Relaxed structures from a DFT study of CH3F adsorbed on N/Ti-terminated TiN(100)

They can include metastable forms and reference structures, such as a clean host or a free molecule. Learned potentials proposed many of the starting structures, and made any amorphous part.

A slab (CFH3N48Ti48), relaxed in rev-vdW-DF2 with the first 48 atoms held:
101
Lattice="10.7848 0 0 -4.148 9.9552 0 0 0 22.5" pbc="T T F"
N 0.01 0 6
Ti 2.084 0.415 6
N 4.158 0.83 6
Ti 6.232 1.244 6
N 8.306 1.659 6
Ti -0.405 2.074 6
N 1.669 2.489 6
Ti 3.743 2.904 6
N 5.817 3.318 6
Ti 7.891 3.733 6
N -0.82 4.148 6
Ti 1.254 4.563 6
N 3.328 4.978 6
Ti 5.402 5.392 6
N 7.476 5.807 6
Ti -1.234 6.222 6
N 0.84 6.637 6
Ti 2.914 7.052 6
N 4.988 7.466 6
Ti 7.062 7.881 6
N -1.649 8.296 6
Ti 0.425 8.711 6
N 2.499 9.126 6
Ti 4.573 9.54 6
Ti 0.01 0 8.115
N 2.084 0.415 8.115
Ti 4.158 0.83 8.115
N 6.232 1.244 8.115
Ti 8.306 1.659 8.115
N -0.405 2.074 8.115
Ti 1.669 2.489 8.115
N 3.743 2.904 8.115
Ti 5.817 3.318 8.115
N 7.891 3.733 8.115
Ti -0.82 4.148 8.115
N 1.254 4.563 8.115
Ti 3.328 4.978 8.115
N 5.402 5.392 8.115
Ti 7.476 5.807 8.115
N -1.234 6.222 8.115
Ti 0.84 6.637 8.115
N 2.914 7.052 8.115
Ti 4.988 7.466 8.115
N 7.062 7.881 8.115
Ti -1.649 8.296 8.115
N 0.425 8.711 8.115
Ti 2.499 9.126 8.115
N 4.573 9.54 8.115
N 0.01 0 10.242
Ti 2.083 0.412 10.221
N 4.158 0.832 10.243
Ti 6.233 1.248 10.22
N 8.306 1.659 10.241
Ti -0.407 2.072 10.221
N 1.669 2.489 10.243
Ti 3.744 2.915 10.226
N 5.816 3.319 10.243
Ti 7.888 3.731 10.22
N -0.818 4.149 10.243
Ti 1.265 4.567 10.229
N 3.329 4.977 10.245
Ti 5.392 5.388 10.226
N 7.474 5.806 10.243
Ti -1.232 6.224 10.22
N 0.84 6.636 10.239
Ti 2.914 7.04 10.229
N 4.987 7.466 10.243
Ti 7.064 7.883 10.221
N -1.649 8.296 10.241
Ti 0.424 8.708 10.22
N 2.499 9.124 10.243
Ti 4.574 9.543 10.221
Ti 0.009 0 12.236
Ti 4.158 0.829 12.235
Ti 8.306 1.659 12.236
Ti 1.669 2.486 12.235
Ti 5.819 3.317 12.236
Ti -0.823 4.146 12.233
Ti 7.477 5.807 12.235
Ti 0.835 6.64 12.228
Ti 4.99 7.467 12.234
Ti -1.65 8.297 12.236
Ti 2.499 9.129 12.233
Ti 3.331 4.976 12.28
N 2.084 0.415 12.389
N 6.232 1.243 12.388
N -0.405 2.074 12.39
N 3.744 2.896 12.379
N 7.892 3.733 12.388
N 1.248 4.562 12.39
N 5.41 5.394 12.379
N -1.235 6.222 12.391
N 2.912 7.058 12.39
N 7.061 7.881 12.389
N 0.425 8.711 12.391
N 4.573 9.54 12.39
F 3.35 4.954 14.655
H 1.389 5.205 15.155
H 2.422 6.692 15.182
C 2.366 5.624 15.428
H 2.605 5.438 16.482

A slab (CFH3N48Ti48), relaxed in rev-vdW-DF2 with the first 48 atoms held:
101
Lattice="10.7848 0 0 -4.148 9.9552 0 0 0 22.5" pbc="T T F"
N 0.01 0 6
Ti 2.084 0.415 6
N 4.158 0.83 6
Ti 6.232 1.244 6
N 8.306 1.659 6
Ti -0.405 2.074 6
N 1.669 2.489 6
Ti 3.743 2.904 6
N 5.817 3.318 6
Ti 7.891 3.733 6
N -0.82 4.148 6
Ti 1.254 4.563 6
N 3.328 4.978 6
Ti 5.402 5.392 6
N 7.476 5.807 6
Ti -1.234 6.222 6
N 0.84 6.637 6
Ti 2.914 7.052 6
N 4.988 7.466 6
Ti 7.062 7.881 6
N -1.649 8.296 6
Ti 0.425 8.711 6
N 2.499 9.126 6
Ti 4.573 9.54 6
Ti 0.01 0 8.115
N 2.084 0.415 8.115
Ti 4.158 0.83 8.115
N 6.232 1.244 8.115
Ti 8.306 1.659 8.115
N -0.405 2.074 8.115
Ti 1.669 2.489 8.115
N 3.743 2.904 8.115
Ti 5.817 3.318 8.115
N 7.891 3.733 8.115
Ti -0.82 4.148 8.115
N 1.254 4.563 8.115
Ti 3.328 4.978 8.115
N 5.402 5.392 8.115
Ti 7.476 5.807 8.115
N -1.234 6.222 8.115
Ti 0.84 6.637 8.115
N 2.914 7.052 8.115
Ti 4.988 7.466 8.115
N 7.062 7.881 8.115
Ti -1.649 8.296 8.115
N 0.425 8.711 8.115
Ti 2.499 9.126 8.115
N 4.573 9.54 8.115
N 0.01 0 10.239
Ti 2.084 0.403 10.229
N 4.158 0.829 10.243
Ti 6.234 1.246 10.221
N 8.306 1.659 10.241
Ti -0.406 2.071 10.22
N 1.669 2.487 10.243
Ti 3.744 2.906 10.221
N 5.817 3.318 10.242
Ti 7.89 3.731 10.221
N -0.82 4.15 10.243
Ti 1.256 4.566 10.22
N 3.328 4.978 10.242
Ti 5.4 5.391 10.221
N 7.477 5.807 10.243
Ti -1.234 6.234 10.226
N 0.839 6.637 10.243
Ti 2.911 7.049 10.22
N 4.989 7.467 10.243
Ti 7.073 7.886 10.229
N -1.649 8.296 10.245
Ti 0.414 8.706 10.226
N 2.497 9.125 10.243
Ti 4.575 9.543 10.22
Ti 0.005 0.003 12.228
Ti 4.161 0.831 12.235
Ti 8.305 1.66 12.236
Ti 1.67 2.492 12.233
Ti 5.817 3.319 12.236
Ti -0.819 4.147 12.235
Ti 3.328 4.978 12.236
Ti 7.477 5.804 12.235
Ti 0.842 6.636 12.236
Ti 4.985 7.465 12.233
Ti 2.499 9.126 12.235
Ti -1.646 8.294 12.28
N 2.083 0.421 12.39
N 6.232 1.244 12.389
N -0.405 2.075 12.391
N 3.743 2.904 12.39
N 7.891 3.733 12.389
N 1.255 4.562 12.388
N 5.402 5.392 12.39
N -1.233 6.214 12.379
N 2.915 7.052 12.388
N 7.055 7.88 12.39
N 0.433 8.713 12.379
N 4.572 9.54 12.391
F -1.624 8.277 14.656
H 1.567 0.053 15.153
H 7.203 8.5 15.187
C -2.609 8.947 15.429
H -2.346 8.796 16.483

A slab (CFH3N48Ti48), relaxed in rev-vdW-DF2 with the first 48 atoms held:
101
Lattice="10.7848 0 0 -4.148 9.9552 0 0 0 22.5" pbc="T T F"
N 0.01 0 6
Ti 2.084 0.415 6
N 4.158 0.83 6
Ti 6.232 1.244 6
N 8.306 1.659 6
Ti -0.405 2.074 6
N 1.669 2.489 6
Ti 3.743 2.904 6
N 5.817 3.318 6
Ti 7.891 3.733 6
N -0.82 4.148 6
Ti 1.254 4.563 6
N 3.328 4.978 6
Ti 5.402 5.392 6
N 7.476 5.807 6
Ti -1.234 6.222 6
N 0.84 6.637 6
Ti 2.914 7.052 6
N 4.988 7.466 6
Ti 7.062 7.881 6
N -1.649 8.296 6
Ti 0.425 8.711 6
N 2.499 9.126 6
Ti 4.573 9.54 6
Ti 0.01 0 8.115
N 2.084 0.415 8.115
Ti 4.158 0.83 8.115
N 6.232 1.244 8.115
Ti 8.306 1.659 8.115
N -0.405 2.074 8.115
Ti 1.669 2.489 8.115
N 3.743 2.904 8.115
Ti 5.817 3.318 8.115
N 7.891 3.733 8.115
Ti -0.82 4.148 8.115
N 1.254 4.563 8.115
Ti 3.328 4.978 8.115
N 5.402 5.392 8.115
Ti 7.476 5.807 8.115
N -1.234 6.222 8.115
Ti 0.84 6.637 8.115
N 2.914 7.052 8.115
Ti 4.988 7.466 8.115
N 7.062 7.881 8.115
Ti -1.649 8.296 8.115
N 0.425 8.711 8.115
Ti 2.499 9.126 8.115
N 4.573 9.54 8.115
N 0.011 -0.001 10.243
Ti 2.084 0.403 10.225
N 4.158 0.83 10.243
Ti 6.234 1.246 10.221
N 8.306 1.659 10.242
Ti -0.406 2.07 10.22
N 1.669 2.487 10.243
Ti 3.744 2.906 10.221
N 5.817 3.318 10.242
Ti 7.891 3.73 10.221
N -0.819 4.15 10.243
Ti 1.256 4.567 10.22
N 3.328 4.978 10.242
Ti 5.399 5.39 10.221
N 7.476 5.807 10.239
Ti -1.234 6.234 10.229
N 0.839 6.637 10.243
Ti 2.911 7.049 10.22
N 4.989 7.467 10.243
Ti 7.073 7.886 10.229
N -1.649 8.296 10.245
Ti 0.414 8.706 10.225
N 2.497 9.125 10.243
Ti 4.576 9.543 10.22
Ti 0.009 0.003 12.236
Ti 4.159 0.831 12.235
Ti 8.306 1.659 12.236
Ti 1.67 2.49 12.234
Ti 5.816 3.317 12.235
Ti -0.818 4.145 12.233
Ti 3.328 4.977 12.236
Ti 7.473 5.803 12.227
Ti 0.843 6.637 12.236
Ti 4.984 7.467 12.233
Ti 2.499 9.127 12.234
Ti -1.647 8.299 12.28
N 2.083 0.422 12.379
N 6.232 1.244 12.388
N -0.404 2.075 12.389
N 3.743 2.904 12.388
N 7.891 3.733 12.391
N 1.255 4.562 12.389
N 5.402 5.392 12.391
N -1.235 6.215 12.39
N 2.914 7.052 12.389
N 7.055 7.878 12.39
N 0.432 8.713 12.379
N 4.572 9.54 12.389
F -1.627 8.319 14.654
H -1.85 6.357 15.166
H 7.429 7.364 15.165
C -2.29 7.329 15.425
H -2.124 7.579 16.48

A slab (CFH3N48Ti48), relaxed in rev-vdW-DF2 with the first 48 atoms held:
101
Lattice="10.7848 0 0 -4.148 9.9552 0 0 0 22.5" pbc="T T F"
N 0.01 0 6
Ti 2.084 0.415 6
N 4.158 0.83 6
Ti 6.232 1.244 6
N 8.306 1.659 6
Ti -0.405 2.074 6
N 1.669 2.489 6
Ti 3.743 2.904 6
N 5.817 3.318 6
Ti 7.891 3.733 6
N -0.82 4.148 6
Ti 1.254 4.563 6
N 3.328 4.978 6
Ti 5.402 5.392 6
N 7.476 5.807 6
Ti -1.234 6.222 6
N 0.84 6.637 6
Ti 2.914 7.052 6
N 4.988 7.466 6
Ti 7.062 7.881 6
N -1.649 8.296 6
Ti 0.425 8.711 6
N 2.499 9.126 6
Ti 4.573 9.54 6
Ti 0.01 0 8.115
N 2.084 0.415 8.115
Ti 4.158 0.83 8.115
N 6.232 1.244 8.115
Ti 8.306 1.659 8.115
N -0.405 2.074 8.115
Ti 1.669 2.489 8.115
N 3.743 2.904 8.115
Ti 5.817 3.318 8.115
N 7.891 3.733 8.115
Ti -0.82 4.148 8.115
N 1.254 4.563 8.115
Ti 3.328 4.978 8.115
N 5.402 5.392 8.115
Ti 7.476 5.807 8.115
N -1.234 6.222 8.115
Ti 0.84 6.637 8.115
N 2.914 7.052 8.115
Ti 4.988 7.466 8.115
N 7.062 7.881 8.115
Ti -1.649 8.296 8.115
N 0.425 8.711 8.115
Ti 2.499 9.126 8.115
N 4.573 9.54 8.115
N 0.008 -0.001 10.243
Ti 2.087 0.417 10.22
N 4.159 0.829 10.242
Ti 6.232 1.233 10.226
N 8.306 1.659 10.243
Ti -0.403 2.076 10.221
N 1.669 2.489 10.241
Ti 3.742 2.9 10.22
N 5.817 3.316 10.243
Ti 7.892 3.736 10.221
N -0.82 4.148 10.242
Ti 1.254 4.56 10.221
N 3.328 4.98 10.243
Ti 5.404 5.396 10.22
N 7.476 5.807 10.241
Ti -1.237 6.22 10.221
N 0.84 6.637 10.243
Ti 2.913 7.064 10.229
N 4.987 7.467 10.239
Ti 7.059 7.879 10.22
N -1.647 8.297 10.243
Ti 0.435 8.716 10.226
N 2.498 9.126 10.245
Ti 4.562 9.536 10.229
Ti 0.013 0.002 12.233
Ti 4.156 0.831 12.236
Ti 8.306 1.662 12.235
Ti 1.669 2.489 12.236
Ti 5.817 3.319 12.235
Ti -0.819 4.148 12.236
Ti 3.328 4.974 12.233
Ti 7.478 5.806 12.236
Ti 0.837 6.636 12.234
Ti 4.992 7.463 12.229
Ti -1.65 8.296 12.235
Ti 2.496 9.128 12.28
N 2.083 0.415 12.388
N 6.231 1.252 12.379
N -0.405 2.074 12.39
N 3.743 2.905 12.388
N 7.891 3.733 12.389
N 1.254 4.563 12.39
N 5.402 5.392 12.391
N -1.234 6.222 12.389
N 2.915 7.045 12.39
N 7.062 7.881 12.391
N 0.417 8.709 12.379
N 4.579 9.542 12.391
F 2.465 9.149 14.655
H 3.416 7.421 15.177
H 4.422 8.927 15.186
C 3.448 8.487 15.437
H 3.187 8.655 16.488
